Relaxed structures from a DFT study of Re on Zr's site in ZrO2 (P21/c)

They can include metastable forms and reference structures, such as a clean host or a free molecule. Learned potentials proposed many of the starting structures, and made any amorphous part.

A periodic cell (O96ReZr47, charge +2, net moment 1 μB), relaxed in HSE06:
144
Lattice="-4.2653 -10.3944 -5.2491 4.2653 -10.3944 5.2491 -11.1837 5.1972 5.2491" pbc="T T T"
Zr -3.363 -10.181 -3.716
O -4.926 -9.053 -2.782
O -4.464 -11.735 -2.523
O -4.481 -6.515 -2.497
O -2.584 -4.241 -1.855
O -2.602 -14.701 -1.833
O -7.744 -9.493 -1.849
O -2.607 -9.491 -1.843
Zr -6.047 -10.609 -1.533
Zr -6.065 -5.427 -1.516
Zr -3.797 -13.216 -1.089
Zr -8.96 -8.019 -1.099
Zr -3.804 -8.006 -1.099
O -2.116 -17.285 -0.786
O -7.244 -12.087 -0.792
O -2.087 -12.1 -0.787
O -12.42 -6.884 -0.772
O -7.26 -6.896 -0.778
O -2.104 -6.874 -0.778
O -0.334 -19.634 -0.245
O -5.37 -14.338 -0.116
O -0.215 -14.338 -0.117
O -10.534 -9.126 -0.118
O -5.363 -9.128 -0.133
O -0.232 -9.126 -0.116
O -10.541 -3.929 -0.12
O -5.368 -3.93 -0.132
O -0.235 -3.912 -0.117
O -4.909 -11.66 0.114
O -10.076 -6.462 0.12
O -4.926 -6.458 0.132
O -3.028 -3.457 0.738
O -3.04 -13.891 0.792
O -8.193 -8.707 0.779
O -3.025 -8.692 0.784
O -13.422 -3.483 0.772
O -8.193 -3.505 0.778
Zr -1.369 -17.958 1.105
Zr -6.481 -12.767 1.095
Zr -1.345 -12.772 1.096
Zr -11.632 -7.575 1.105
Zr -6.494 -7.576 1.107
Zr -1.335 -7.568 1.099
Zr -11.661 -2.379 1.089
Zr -6.498 -2.378 1.102
Zr -1.325 -2.401 1.14
Zr -4.258 -15.369 1.53
Zr 0.892 -15.381 1.524
Zr -9.396 -10.177 1.518
Zr -4.241 -10.169 1.52
Zr 0.892 -10.181 1.503
Zr -9.402 -4.974 1.525
Zr -4.242 -4.969 1.524
Zr 0.903 -4.987 1.536
Zr -4.253 0.212 1.53
O -2.553 -16.501 1.844
O -7.696 -11.302 1.84
O -2.515 -11.276 1.837
O -12.859 -6.094 1.836
O -2.542 -6.086 1.833
O -7.7 -0.91 1.847
O -2.534 -0.905 1.812
O -7.707 -6.111 1.859
O -5.826 -14.258 2.503
O -0.675 -14.25 2.513
O -10.971 -9.073 2.503
O -5.808 -9.06 2.503
O -0.545 -9.061 2.535
O -10.984 -3.86 2.497
O -5.817 -3.861 2.497
O -0.669 -3.857 2.51
O -5.821 1.329 2.508
O -5.375 -16.923 2.739
O -10.521 -11.766 2.731
O -5.354 -11.725 2.742
O -10.526 -6.535 2.746
O -10.528 -1.327 2.744
O -5.36 -1.33 2.739
O -0.176 -11.72 2.752
O -5.363 -6.518 2.761
O -0.222 -6.525 2.752
O -8.638 -14.68 3.39
O -3.492 -14.69 3.405
O -8.635 -9.486 3.412
O -3.463 -9.474 3.399
O -8.643 -4.287 3.407
O -3.474 -4.273 3.385
O -8.636 0.892 3.42
O 1.871 -9.53 3.468
Zr -6.934 -15.812 3.723
Zr -12.078 -10.616 3.715
Zr -6.938 -10.622 3.717
Zr -1.785 -10.615 3.732
Zr -12.087 -5.409 3.72
Zr -6.939 -5.409 3.728
Zr -1.792 -5.415 3.726
Zr -12.087 -0.211 3.726
Zr -6.928 -0.224 3.73
Zr -9.855 -13.231 4.125
Zr -4.697 -13.214 4.149
Zr 0.404 -13.232 4.124
Zr -9.844 -8.017 4.145
Zr -4.687 -8.014 4.149
Zr -9.848 -2.811 4.143
Zr -4.689 -2.808 4.142
Zr 0.456 -7.979 4.187
Zr -9.816 2.358 4.17
O 2.266 -11.985 4.392
O -8.156 -12.103 4.455
O -2.983 -12.088 4.463
O -8.164 -6.857 4.511
O -2.995 -6.88 4.477
O -8.144 -1.704 4.474
O -6.275 -9.122 5.129
O -1.112 -9.134 5.129
O -6.258 -3.927 5.13
O -11.021 3.988 5.291
O -10.973 -11.695 5.367
O -5.824 -11.66 5.37
O -0.637 -11.668 5.36
O -5.813 -6.471 5.412
O -0.641 -6.486 5.363
O -10.939 -6.449 5.383
O -10.956 -1.257 5.372
O -5.807 -1.265 5.365
O -9.086 -8.674 6.045
O -3.929 -8.712 6.029
O 1.209 -8.694 6.028
O -9.086 -3.517 6.049
O -3.922 -3.507 6.021
O -9.101 1.718 6.044
Zr -7.371 -7.614 6.328
Zr -7.385 -2.39 6.341
Zr -2.234 -7.587 6.354
Zr -5.13 -10.186 6.774
Zr -5.118 -4.958 6.763
O -8.588 -11.283 7.088
O -3.466 -6.131 7.109
O -8.582 -0.903 7.085
O -8.515 -6.045 7.204
O -6.676 -9.026 7.754
O -6.756 -3.939 7.772
O -6.361 -6.46 8.092
Re -7.832 -5.463 8.964

A periodic cell (O96ReZr47, charge +1, net moment 2 μB), relaxed in HSE06:
144
Lattice="-4.2653 -10.3944 -5.2491 4.2653 -10.3944 5.2491 -11.1837 5.1972 5.2491" pbc="T T T"
Zr -3.373 -10.168 -3.725
O -4.933 -9.051 -2.756
O -4.465 -11.725 -2.545
O -4.477 -6.52 -2.497
O -2.604 -14.698 -1.836
O -7.749 -9.491 -1.837
O -2.608 -9.49 -1.843
O -2.594 -4.281 -1.843
Zr -6.049 -10.61 -1.533
Zr -6.048 -5.41 -1.519
Zr -3.805 -13.212 -1.106
Zr -8.957 -8.013 -1.099
Zr -3.805 -8.007 -1.096
O -2.105 -17.29 -0.79
O -7.25 -12.089 -0.787
O -2.092 -12.098 -0.794
O -12.406 -6.893 -0.788
O -7.256 -6.886 -0.779
O -2.097 -6.89 -0.783
O -0.29 -19.585 -0.166
O -5.374 -14.331 -0.124
O -0.219 -14.332 -0.123
O -10.531 -9.127 -0.121
O -5.37 -9.126 -0.124
O -0.23 -9.129 -0.117
O -10.537 -3.929 -0.123
O -5.361 -3.923 -0.125
O -0.227 -3.914 -0.128
O -4.913 -11.658 0.105
O -10.074 -6.459 0.121
O -4.922 -6.456 0.129
O -3.045 -13.889 0.781
O -8.195 -8.699 0.783
O -3.032 -8.693 0.788
O -13.389 -3.481 0.785
O -8.191 -3.51 0.777
O -3.032 -3.467 0.767
Zr -1.356 -17.966 1.105
Zr -6.486 -12.77 1.094
Zr -1.346 -12.774 1.097
Zr -11.641 -7.573 1.099
Zr -6.492 -7.573 1.103
Zr -1.333 -7.572 1.1
Zr -11.649 -2.376 1.093
Zr -6.49 -2.383 1.098
Zr -1.345 -2.362 1.084
Zr -4.249 -15.37 1.523
Zr 0.896 -15.376 1.527
Zr -9.397 -10.175 1.52
Zr -4.246 -10.171 1.521
Zr 0.897 -10.189 1.53
Zr -9.401 -4.976 1.526
Zr -4.243 -4.967 1.524
Zr 0.894 -4.972 1.528
Zr -4.254 0.217 1.528
O -2.542 -16.488 1.84
O -7.695 -11.295 1.839
O -2.532 -11.285 1.836
O -12.856 -6.087 1.824
O -2.539 -6.086 1.83
O -7.697 -0.911 1.847
O -2.547 -0.896 1.839
O -7.708 -6.112 1.862
O -5.822 -14.259 2.5
O -0.664 -14.246 2.506
O -10.971 -9.072 2.5
O -5.813 -9.059 2.504
O -0.584 -9.063 2.521
O -10.976 -3.863 2.499
O -5.821 -3.863 2.507
O -0.67 -3.852 2.497
O -5.821 1.331 2.505
O -5.369 -16.923 2.74
O -10.522 -11.771 2.735
O -5.359 -11.727 2.739
O -0.202 -11.719 2.749
O -10.526 -6.535 2.748
O -0.215 -6.531 2.748
O -10.518 -1.335 2.745
O -5.361 -1.334 2.746
O -5.364 -6.523 2.754
O -8.645 -14.685 3.398
O -3.485 -14.685 3.403
O -8.637 -9.486 3.413
O -3.473 -9.482 3.402
O -8.638 -4.288 3.409
O -3.483 -4.287 3.401
O -8.636 0.893 3.415
O 1.784 -9.543 3.47
Zr -6.934 -15.811 3.721
Zr -12.081 -10.616 3.716
Zr -6.938 -10.619 3.72
Zr -1.787 -10.618 3.731
Zr -12.09 -5.41 3.719
Zr -6.936 -5.413 3.73
Zr -1.782 -5.414 3.72
Zr -12.084 -0.216 3.724
Zr -6.929 -0.224 3.728
Zr -4.695 -13.215 4.146
Zr 0.467 -13.195 4.135
Zr -4.687 -8.014 4.148
Zr -9.848 -2.819 4.149
Zr -9.831 2.369 4.146
Zr -9.858 -13.229 4.15
Zr -9.844 -8.015 4.152
Zr 0.473 -8.008 4.169
Zr -4.69 -2.814 4.152
O 2.196 -12.022 4.435
O -8.15 -12.098 4.459
O -2.991 -12.087 4.465
O -8.162 -6.858 4.514
O -2.987 -6.888 4.466
O -8.143 -1.704 4.478
O -6.269 -9.125 5.128
O -1.111 -9.13 5.124
O -6.263 -3.932 5.147
O -11.007 4.007 5.252
O -10.964 -11.678 5.37
O -5.814 -11.659 5.368
O -0.656 -11.659 5.369
O -10.944 -6.454 5.386
O -5.806 -6.471 5.391
O -0.641 -6.475 5.362
O -10.954 -1.258 5.372
O -5.81 -1.265 5.37
O -9.082 -8.681 6.046
O -3.927 -8.705 6.031
O 1.205 -8.681 6.043
O -3.93 -3.499 6.036
O -9.103 1.726 6.04
O -9.083 -3.521 6.05
Zr -7.368 -7.601 6.346
Zr -2.223 -7.582 6.345
Zr -7.391 -2.385 6.346
Zr -5.126 -10.185 6.772
Zr -5.125 -4.977 6.774
O -8.579 -11.286 7.086
O -3.447 -6.112 7.092
O -8.582 -0.896 7.082
O -8.542 -6.089 7.211
O -6.685 -9.049 7.749
O -6.777 -3.942 7.799
O -6.294 -6.494 8.033
Re -7.796 -5.418 8.938

A periodic cell (O96ReZr47, net moment 3 μB), relaxed in HSE06:
144
Lattice="-4.2653 -10.3944 -5.2491 4.2653 -10.3944 5.2491 -11.1837 5.1972 5.2491" pbc="T T T"
Zr -3.37 -10.222 -3.734
O -4.933 -9.058 -2.759
O -4.494 -11.711 -2.453
O -4.473 -6.526 -2.502
O -2.587 -4.282 -1.853
O -2.601 -14.701 -1.833
O -7.755 -9.487 -1.839
O -2.605 -9.509 -1.832
Zr -6.057 -10.611 -1.512
Zr -6.032 -5.405 -1.522
Zr -3.809 -13.216 -1.096
Zr -8.949 -8.01 -1.098
Zr -3.803 -8.024 -1.112
O -2.103 -17.306 -0.791
O -7.262 -12.086 -0.774
O -2.097 -12.109 -0.789
O -12.389 -6.902 -0.788
O -7.244 -6.888 -0.785
O -2.104 -6.894 -0.795
O -0.242 -19.656 -0.17
O -5.379 -14.328 -0.119
O -0.22 -14.346 -0.122
O -10.511 -9.13 -0.125
O -5.374 -9.124 -0.124
O -0.243 -9.131 -0.126
O -0.225 -3.959 -0.121
O -10.533 -3.937 -0.122
O -5.351 -3.909 -0.135
O -4.927 -11.661 0.142
O -10.062 -6.462 0.12
O -4.917 -6.447 0.122
O -3.017 -3.465 0.746
O -3.046 -13.895 0.792
O -8.187 -8.696 0.79
O -3.053 -8.686 0.788
O -13.372 -3.505 0.787
O -8.191 -3.501 0.784
Zr -1.352 -17.99 1.099
Zr -6.492 -12.777 1.105
Zr -1.344 -12.78 1.1
Zr -11.632 -7.59 1.094
Zr -6.483 -7.569 1.099
Zr -1.355 -7.56 1.095
Zr -11.655 -2.385 1.093
Zr -6.484 -2.377 1.09
Zr -1.302 -2.337 1.095
Zr -4.245 -15.376 1.532
Zr 0.896 -15.382 1.524
Zr -9.393 -10.18 1.523
Zr -4.251 -10.173 1.527
Zr 0.838 -10.158 1.495
Zr -9.399 -4.98 1.525
Zr 0.901 -4.973 1.521
Zr -4.238 -4.945 1.503
Zr -4.245 0.219 1.524
O -2.535 -16.495 1.836
O -7.695 -11.3 1.844
O -2.539 -11.29 1.833
O -12.812 -6.097 1.842
O -7.693 -6.097 1.841
O -2.543 -6.071 1.823
O -7.693 -0.898 1.831
O -2.543 -0.891 1.845
O -5.818 -14.261 2.505
O -0.654 -14.245 2.502
O -10.962 -9.077 2.502
O -5.819 -9.059 2.506
O -0.68 -9.047 2.497
O -10.969 -3.865 2.502
O -5.818 -3.859 2.494
O -0.656 -3.845 2.503
O -5.82 1.337 2.5
O -5.368 -16.923 2.744
O -10.515 -11.761 2.738
O -0.207 -11.709 2.737
O -10.496 -6.542 2.748
O -5.358 -6.523 2.75
O -0.227 -6.52 2.747
O -10.517 -1.333 2.744
O -5.364 -1.331 2.74
O -5.365 -11.73 2.755
O -8.648 -14.691 3.393
O -3.482 -14.692 3.411
O -8.637 -9.503 3.415
O -3.489 -9.494 3.411
O 1.627 -9.487 3.414
O -8.637 -4.298 3.41
O -3.481 -4.272 3.39
O -8.639 0.903 3.407
Zr -6.936 -15.817 3.725
Zr -12.081 -10.63 3.718
Zr -6.939 -10.628 3.732
Zr -1.786 -10.613 3.726
Zr -12.086 -5.427 3.713
Zr -6.935 -5.42 3.723
Zr -1.789 -5.402 3.718
Zr -12.077 -0.22 3.723
Zr -6.941 -0.205 3.716
Zr 0.52 -13.17 4.137
Zr -9.837 -8.024 4.147
Zr -4.693 -8.015 4.147
Zr -9.848 -2.819 4.144
Zr -4.697 -2.811 4.148
Zr -9.864 -13.252 4.162
Zr -4.693 -13.216 4.153
Zr 0.437 -7.992 4.158
Zr -9.866 2.405 4.179
O 2.253 -12.002 4.421
O -8.15 -12.11 4.461
O -2.988 -12.091 4.459
O -8.134 -6.899 4.472
O -2.989 -6.886 4.455
O -8.145 -1.698 4.457
O -6.268 -9.131 5.133
O -1.126 -9.123 5.124
O -6.26 -3.938 5.126
O -10.963 -11.697 5.371
O -5.814 -11.664 5.374
O -0.648 -11.649 5.361
O -10.957 -6.464 5.368
O -5.806 -6.474 5.391
O -0.656 -6.46 5.371
O -10.954 -1.277 5.371
O -5.813 -1.263 5.365
O -10.806 3.776 5.541
O -9.08 -8.694 6.038
O -3.931 -8.694 6.029
O 1.199 -8.681 6.038
O -9.092 -3.51 6.029
O -3.934 -3.506 6.032
O -9.035 1.649 6.027
Zr -2.228 -7.58 6.346
Zr -7.392 -2.37 6.33
Zr -7.372 -7.598 6.353
Zr -5.129 -10.173 6.782
Zr -5.131 -4.987 6.773
O -8.58 -11.293 7.08
O -8.606 -6.093 7.079
O -3.44 -6.104 7.086
O -8.588 -0.916 7.092
O -6.777 -3.886 7.745
O -6.698 -9.045 7.755
O -6.289 -6.482 8.047
Re -7.894 -5.314 8.761

A periodic cell (O96ReZr47, charge +2, net moment 1 μB), relaxed in DD-r2SCAN (20.6% exact exchange):
144
Lattice="-4.2734 -10.3983 -5.2344 4.2734 -10.3983 5.2344 -11.1317 5.1992 5.2344" pbc="T T T"
Zr -3.371 -10.19 -3.707
O -4.931 -9.056 -2.767
O -4.454 -11.742 -2.523
O -4.47 -6.52 -2.496
O -2.619 -14.731 -1.808
O -7.746 -9.519 -1.824
O -2.625 -9.518 -1.819
O -2.597 -4.263 -1.833
Zr -6.035 -10.609 -1.528
Zr -6.052 -5.425 -1.512
Zr -3.792 -13.217 -1.086
Zr -8.941 -8.017 -1.096
Zr -3.8 -8.004 -1.096
O -2.095 -17.317 -0.805
O -7.212 -12.115 -0.807
O -2.068 -12.129 -0.806
O -12.371 -6.911 -0.791
O -7.226 -6.922 -0.796
O -2.086 -6.9 -0.795
O -0.345 -19.646 -0.234
O -5.363 -14.346 -0.109
O -0.224 -14.345 -0.111
O -10.514 -9.133 -0.112
O -5.357 -9.134 -0.126
O -0.24 -9.133 -0.109
O -10.52 -3.933 -0.114
O -5.36 -3.933 -0.125
O -0.243 -3.916 -0.112
O -4.889 -11.662 0.108
O -10.041 -6.464 0.114
O -4.905 -6.459 0.125
O -3.046 -13.874 0.809
O -8.184 -8.689 0.796
O -3.031 -8.674 0.802
O -13.399 -3.462 0.79
O -8.183 -3.486 0.795
O -3.03 -3.443 0.753
Zr -1.358 -17.972 1.101
Zr -6.458 -12.778 1.093
Zr -1.336 -12.783 1.093
Zr -11.596 -7.584 1.102
Zr -6.47 -7.586 1.103
Zr -1.326 -7.577 1.097
Zr -11.624 -2.386 1.086
Zr -6.475 -2.385 1.099
Zr -1.317 -2.407 1.136
Zr -4.241 -15.381 1.526
Zr 0.893 -15.392 1.519
Zr -9.366 -10.188 1.514
Zr -4.225 -10.18 1.516
Zr 0.892 -10.191 1.499
Zr -9.372 -4.983 1.521
Zr -4.226 -4.978 1.52
Zr 0.903 -4.994 1.531
Zr -4.237 0.206 1.526
O -2.521 -16.486 1.819
O -7.652 -11.284 1.817
O -2.484 -11.258 1.812
O -12.799 -6.073 1.809
O -7.663 -6.093 1.835
O -2.511 -6.067 1.81
O -7.656 -0.889 1.822
O -2.506 -0.886 1.792
O -5.807 -14.263 2.502
O -0.67 -14.255 2.512
O -10.939 -9.075 2.502
O -5.791 -9.063 2.503
O -0.543 -9.067 2.534
O -10.951 -3.86 2.497
O -5.799 -3.862 2.497
O -0.665 -3.858 2.51
O -5.803 1.33 2.507
O -5.341 -16.933 2.726
O -10.475 -11.774 2.718
O -5.322 -11.733 2.728
O -0.158 -11.728 2.739
O -10.48 -6.54 2.733
O -5.331 -6.524 2.747
O -0.203 -6.532 2.738
O -10.481 -1.331 2.731
O -5.329 -1.335 2.727
O -8.619 -14.712 3.403
O -3.485 -14.72 3.415
O -8.615 -9.513 3.422
O -3.458 -9.502 3.41
O -8.623 -4.312 3.416
O -3.468 -4.298 3.396
O -8.618 0.867 3.432
O 1.868 -9.55 3.475
Zr -6.899 -15.814 3.713
Zr -12.029 -10.616 3.705
Zr -6.904 -10.622 3.707
Zr -1.765 -10.615 3.722
Zr -12.038 -5.407 3.71
Zr -6.904 -5.407 3.717
Zr -1.771 -5.413 3.717
Zr -12.036 -0.207 3.715
Zr -6.894 -0.221 3.721
Zr -9.813 -13.231 4.116
Zr -4.67 -13.215 4.137
Zr 0.419 -13.232 4.115
Zr -9.803 -8.016 4.133
Zr -4.66 -8.013 4.139
Zr -9.806 -2.809 4.131
Zr -4.662 -2.805 4.132
Zr 0.471 -7.98 4.173
Zr -9.775 2.363 4.157
O -8.101 -12.131 4.423
O -2.941 -12.117 4.431
O 2.287 -12.007 4.366
O -2.953 -6.907 4.445
O -8.088 -1.729 4.443
O -8.111 -6.879 4.482
O -6.246 -9.13 5.121
O -1.096 -9.14 5.12
O -6.229 -3.932 5.123
O -10.915 -11.697 5.346
O -5.78 -11.664 5.349
O -0.608 -11.67 5.34
O -0.612 -6.486 5.342
O -5.764 -1.265 5.345
O -10.964 3.99 5.27
O -10.882 -6.45 5.361
O -5.77 -6.474 5.392
O -10.898 -1.257 5.352
O -9.056 -8.655 6.048
O -3.912 -8.694 6.033
O 1.214 -8.678 6.029
O -3.906 -3.486 6.027
O -9.073 1.745 6.048
O -9.053 -3.499 6.051
Zr -7.328 -7.621 6.313
Zr -2.202 -7.596 6.337
Zr -7.34 -2.398 6.324
Zr -5.081 -4.967 6.747
Zr -5.092 -10.196 6.755
O -8.52 -11.266 7.048
O -8.514 -0.88 7.044
O -3.412 -6.111 7.069
O -8.454 -6.032 7.172
O -6.636 -9.028 7.738
O -6.719 -3.942 7.76
O -6.307 -6.463 8.063
Re -7.774 -5.464 8.939

A periodic cell (O96ReZr47, charge +1, net moment 2 μB), relaxed in DD-r2SCAN (20.6% exact exchange):
144
Lattice="-4.2734 -10.3983 -5.2344 4.2734 -10.3983 5.2344 -11.1317 5.1992 5.2344" pbc="T T T"
Zr -3.381 -10.178 -3.715
O -4.938 -9.054 -2.742
O -4.456 -11.734 -2.541
O -4.468 -6.527 -2.495
O -2.623 -14.729 -1.809
O -7.753 -9.519 -1.811
O -2.628 -9.52 -1.816
O -2.612 -4.306 -1.816
Zr -6.038 -10.61 -1.526
Zr -6.037 -5.409 -1.514
Zr -3.802 -13.213 -1.102
Zr -8.939 -8.012 -1.094
Zr -3.802 -8.006 -1.092
O -2.086 -17.322 -0.807
O -7.218 -12.118 -0.802
O -2.074 -12.128 -0.812
O -12.359 -6.921 -0.805
O -7.223 -6.914 -0.796
O -2.079 -6.918 -0.799
O -0.299 -19.598 -0.161
O -5.368 -14.339 -0.116
O -0.229 -14.34 -0.115
O -10.512 -9.133 -0.113
O -5.364 -9.133 -0.117
O -0.239 -9.136 -0.109
O -10.517 -3.934 -0.115
O -5.356 -3.928 -0.118
O -0.237 -3.919 -0.121
O -4.893 -11.661 0.101
O -10.04 -6.461 0.116
O -4.901 -6.458 0.124
O -3.053 -13.871 0.801
O -8.188 -8.681 0.802
O -3.04 -8.674 0.808
O -13.369 -3.458 0.805
O -8.184 -3.489 0.796
O -3.038 -3.45 0.784
Zr -1.348 -17.98 1.102
Zr -6.464 -12.781 1.094
Zr -1.338 -12.785 1.096
Zr -11.604 -7.582 1.098
Zr -6.469 -7.583 1.101
Zr -1.325 -7.582 1.099
Zr -11.613 -2.383 1.092
Zr -6.468 -2.39 1.097
Zr -1.338 -2.37 1.084
Zr -4.234 -15.383 1.52
Zr 0.895 -15.388 1.524
Zr -9.368 -10.185 1.517
Zr -4.231 -10.181 1.518
Zr 0.898 -10.198 1.529
Zr -9.372 -4.984 1.523
Zr -4.228 -4.977 1.521
Zr 0.894 -4.981 1.525
Zr -4.238 0.211 1.525
O -2.512 -16.473 1.814
O -7.652 -11.277 1.816
O -2.502 -11.266 1.811
O -12.796 -6.065 1.799
O -7.664 -6.093 1.838
O -2.509 -6.067 1.806
O -7.653 -0.889 1.822
O -2.519 -0.876 1.817
O -5.805 -14.264 2.501
O -0.662 -14.251 2.506
O -10.94 -9.073 2.501
O -5.797 -9.062 2.504
O -0.584 -9.069 2.522
O -10.945 -3.863 2.5
O -5.803 -3.864 2.506
O -0.668 -3.854 2.498
O -5.804 1.332 2.505
O -5.337 -16.933 2.728
O -10.475 -11.776 2.723
O -5.328 -11.735 2.727
O -0.186 -11.728 2.737
O -10.48 -6.54 2.736
O -5.333 -6.529 2.742
O -0.197 -6.538 2.736
O -10.472 -1.339 2.732
O -5.33 -1.338 2.734
O -8.626 -14.716 3.412
O -3.481 -14.716 3.415
O -8.618 -9.513 3.425
O -3.47 -9.511 3.415
O -8.619 -4.313 3.419
O -3.479 -4.314 3.413
O -8.619 0.868 3.429
O 1.777 -9.565 3.478
Zr -6.9 -15.813 3.712
Zr -12.033 -10.615 3.708
Zr -6.904 -10.619 3.711
Zr -1.768 -10.617 3.722
Zr -12.042 -5.408 3.711
Zr -6.902 -5.41 3.72
Zr -1.762 -5.413 3.711
Zr -12.036 -0.212 3.715
Zr -6.896 -0.22 3.72
Zr -9.816 -13.229 4.139
Zr -4.669 -13.216 4.136
Zr 0.478 -13.198 4.126
Zr -9.804 -8.013 4.142
Zr -4.661 -8.013 4.139
Zr -9.808 -2.816 4.138
Zr -4.663 -2.811 4.141
Zr -9.79 2.374 4.136
Zr 0.486 -8.009 4.157
O -8.095 -12.127 4.428
O -2.95 -12.117 4.433
O 2.218 -12.047 4.406
O -2.947 -6.916 4.435
O -8.088 -1.729 4.447
O -8.109 -6.882 4.485
O -6.241 -9.132 5.122
O -1.096 -9.137 5.117
O -6.234 -3.936 5.139
O -10.952 4.009 5.236
O -10.907 -11.681 5.35
O -5.772 -11.663 5.348
O -0.628 -11.663 5.35
O -0.613 -6.476 5.343
O -10.887 -6.455 5.366
O -5.765 -6.472 5.373
O -10.897 -1.258 5.353
O -5.768 -1.264 5.35
O -3.912 -8.685 6.037
O 1.208 -8.664 6.047
O -3.915 -3.477 6.042
O -9.076 1.753 6.047
O -9.053 -8.662 6.051
O -9.051 -3.502 6.054
Zr -7.325 -7.609 6.331
Zr -2.193 -7.591 6.329
Zr -7.346 -2.392 6.331
Zr -5.089 -10.195 6.754
Zr -5.088 -4.984 6.757
O -8.512 -11.267 7.047
O -8.514 -0.873 7.042
O -3.395 -6.092 7.053
O -8.479 -6.075 7.179
O -6.646 -9.051 7.735
O -6.736 -3.939 7.783
O -6.242 -6.498 8.008
Re -7.74 -5.421 8.916

A periodic cell (O96ReZr47, net moment 3 μB), relaxed in DD-r2SCAN (20.6% exact exchange):
144
Lattice="-4.2734 -10.3983 -5.2344 4.2734 -10.3983 5.2344 -11.1317 5.1992 5.2344" pbc="T T T"
Zr -3.379 -10.23 -3.723
O -4.94 -9.062 -2.742
O -4.486 -11.719 -2.452
O -4.464 -6.533 -2.501
O -2.62 -14.732 -1.805
O -7.76 -9.516 -1.812
O -2.625 -9.535 -1.806
O -2.605 -4.306 -1.827
Zr -6.046 -10.612 -1.506
Zr -6.023 -5.405 -1.518
Zr -3.806 -13.217 -1.091
Zr -8.932 -8.01 -1.093
Zr -3.801 -8.022 -1.107
O -2.084 -17.339 -0.808
O -7.23 -12.115 -0.788
O -2.08 -12.138 -0.806
O -12.343 -6.929 -0.805
O -7.212 -6.916 -0.801
O -2.086 -6.92 -0.811
O -0.253 -19.663 -0.16
O -0.23 -14.353 -0.114
O -5.374 -14.337 -0.11
O -10.491 -9.137 -0.117
O -5.369 -9.131 -0.115
O -0.252 -9.136 -0.118
O -0.235 -3.961 -0.113
O -10.513 -3.942 -0.114
O -5.347 -3.915 -0.127
O -4.907 -11.665 0.136
O -10.028 -6.463 0.115
O -4.897 -6.449 0.116
O -3.054 -13.877 0.812
O -8.18 -8.678 0.809
O -3.06 -8.667 0.808
O -13.351 -3.483 0.806
O -8.184 -3.481 0.802
O -3.023 -3.45 0.764
Zr -1.343 -18.005 1.095
Zr -6.471 -12.788 1.105
Zr -1.337 -12.791 1.098
Zr -11.596 -7.598 1.093
Zr -6.461 -7.578 1.098
Zr -1.348 -7.569 1.093
Zr -11.619 -2.392 1.092
Zr -6.463 -2.385 1.089
Zr -1.296 -2.344 1.093
Zr -4.23 -15.388 1.528
Zr 0.896 -15.393 1.521
Zr -9.365 -10.19 1.521
Zr -4.237 -10.183 1.525
Zr 0.839 -10.167 1.494
Zr -9.37 -4.988 1.522
Zr -4.224 -4.955 1.501
Zr 0.9 -4.982 1.519
Zr -4.231 0.212 1.522
O -2.506 -16.481 1.812
O -7.651 -11.281 1.821
O -2.51 -11.271 1.809
O -12.756 -6.077 1.817
O -7.65 -6.078 1.818
O -2.514 -6.053 1.801
O -7.649 -0.876 1.806
O -2.518 -0.874 1.826
O -5.801 -14.266 2.506
O -0.652 -14.251 2.503
O -10.932 -9.079 2.503
O -5.804 -9.061 2.507
O -0.677 -9.051 2.498
O -10.938 -3.865 2.502
O -5.801 -3.86 2.495
O -0.655 -3.846 2.503
O -5.804 1.338 2.5
O -5.336 -16.933 2.732
O -10.469 -11.766 2.727
O -5.334 -11.738 2.743
O -0.192 -11.718 2.726
O -10.452 -6.547 2.736
O -5.327 -6.528 2.737
O -0.21 -6.527 2.735
O -10.472 -1.336 2.732
O -5.334 -1.335 2.729
O -8.628 -14.72 3.406
O -3.478 -14.723 3.423
O -8.619 -9.529 3.427
O -3.485 -9.522 3.424
O 1.62 -9.511 3.422
O -8.618 -4.323 3.42
O -3.476 -4.298 3.402
O -8.62 0.878 3.418
Zr -6.903 -15.819 3.716
Zr -12.034 -10.629 3.71
Zr -6.906 -10.627 3.723
Zr -1.768 -10.614 3.717
Zr -12.04 -5.424 3.704
Zr -6.901 -5.417 3.714
Zr -1.77 -5.4 3.709
Zr -12.029 -0.216 3.715
Zr -6.907 -0.202 3.708
Zr -4.668 -13.217 4.143
Zr 0.528 -13.173 4.128
Zr -9.797 -8.022 4.138
Zr -4.667 -8.013 4.137
Zr 0.45 -7.992 4.147
Zr -9.807 -2.816 4.133
Zr -4.671 -2.808 4.139
Zr -9.823 -13.251 4.151
Zr -9.823 2.409 4.166
O -8.096 -12.138 4.431
O -2.948 -12.121 4.428
O 2.269 -12.025 4.397
O -8.081 -6.922 4.444
O -2.949 -6.913 4.425
O -8.09 -1.722 4.426
O -6.24 -9.137 5.127
O -1.111 -9.131 5.117
O -6.232 -3.942 5.12
O -0.621 -11.653 5.343
O -10.901 -6.464 5.348
O -5.771 -1.263 5.346
O -10.907 -11.698 5.351
O -5.772 -11.668 5.354
O -5.765 -6.475 5.372
O -0.629 -6.462 5.351
O -10.897 -1.276 5.352
O -10.755 3.784 5.513
O -9.05 -8.674 6.042
O -3.916 -8.675 6.034
O 1.202 -8.665 6.042
O -9.059 -3.492 6.032
O -3.92 -3.484 6.038
O -9.004 1.67 6.031
Zr -7.328 -7.606 6.339
Zr -2.198 -7.589 6.33
Zr -7.346 -2.377 6.314
Zr -5.093 -10.184 6.763
Zr -5.095 -4.994 6.758
O -8.513 -11.273 7.041
O -8.543 -6.079 7.049
O -3.389 -6.084 7.049
O -8.522 -0.896 7.055
O -6.658 -9.047 7.741
O -6.735 -3.883 7.733
O -6.236 -6.486 8.02
Re -7.841 -5.316 8.743
